Relaxed structures from a DFT study of gaseous Cu(NEtMe); name: (ethylmethylamido)copper

They can include metastable forms and fragments. An ion may have rearranged or come apart. Learned potentials proposed many of the starting structures.

The neutral form of Cu(NEtMe) (3 C, 1 Cu, 8 H and 1 N atoms, singlet), relaxed in ωB97X-D3(BJ):
13
pbc="F F F"
Cu 1.725 0.444 1.371
C -0.743 -1.284 1.111
C -0.45 -0.472 -0.143
N 0.395 0.67 0.131
C 0.684 1.426 -1.07
H 0.185 -1.736 1.509
H -1.172 -0.64 1.895
H -1.449 -2.105 0.908
H -1.414 -0.111 -0.564
H -0.02 -1.142 -0.922
H 1.31 2.303 -0.839
H -0.255 1.807 -1.526
H 1.204 0.84 -1.86

The cation of Cu(NEtMe) (3 C, 1 Cu, 8 H and 1 N atoms, charge +1, doublet), relaxed in ωB97X-D3(BJ):
13
pbc="F F F"
Cu 1.348 0.673 1.706
C -0.651 -1.33 1.087
C -0.541 -0.44 -0.139
N 0.474 0.58 0.026
C 0.749 1.394 -1.132
H 0.295 -1.868 1.272
H -0.924 -0.74 1.98
H -1.434 -2.09 0.954
H -1.497 0.077 -0.353
H -0.303 -1.02 -1.051
H 1.312 2.295 -0.859
H -0.185 1.669 -1.651
H 1.358 0.8 -1.841

The anion of Cu(NEtMe) (3 C, 1 Cu, 8 H and 1 N atoms, charge -1, doublet), relaxed in ωB97X-D3(BJ):
13
pbc="F F F"
Cu 1.839 0.528 1.439
C -0.758 -1.291 1.095
C -0.438 -0.468 -0.15
N 0.444 0.625 0.13
C 0.665 1.41 -1.05
H 0.166 -1.721 1.517
H -1.205 -0.649 1.871
H -1.458 -2.116 0.869
H -1.404 -0.098 -0.584
H -0.032 -1.162 -0.936
H 1.342 2.257 -0.838
H -0.283 1.845 -1.46
H 1.121 0.839 -1.902
